Relaxed surfaces of Cl4Cu7S3 (P3m1)

Miller indices refer to the conventional cell with roughly a = 3.7 Å, c = 21.9 Å. A slab's termination, or an adsorbate's site, needn't be the most stable one. Unless it was free, the lattice is the bulk crystal's, which may come from another functional.

A (0001) slab (Cl4Cu7S3), relaxed in r2SCAN with the first 6 atoms held:
14
Lattice="3.7172 0 0 -1.8586 3.2192 0 0 0 32.9007" pbc="T T F"
Cu 1.859 1.073 12.588
S 0 2.146 13.278
Cu 0 2.146 15.478
Cl 1.859 1.073 16.416
Cu 1.859 1.073 19.051
S 0 0 19.537
Cl 0 2.146 7.073
Cu 1.859 1.073 7.933
S 1.859 1.073 10.155
Cu 0 2.146 10.841
Cu 0 0 21.708
Cl 0 2.146 22.756
Cu 0 2.146 25.133
Cl 0 0 25.844

A (0001) slab (Cl4Cu7S3), relaxed in r2SCAN with the first 6 atoms held:
14
Lattice="3.7172 0 0 -1.8586 3.2192 0 0 0 33.4529" pbc="T T F"
Cu 0 2.146 13.163
Cl 0 0 13.849
Cl 0 2.146 17.037
Cu 1.859 1.073 17.9
S 1.859 1.073 20.119
Cu 0 2.146 20.805
S 0 0 7.434
Cu 1.859 1.073 7.74
Cu 0 0 9.638
Cl 0 2.146 10.779
Cu 1.859 1.073 22.532
S 0 2.146 23.228
Cu 0 2.146 25.447
Cl 1.859 1.073 26.305
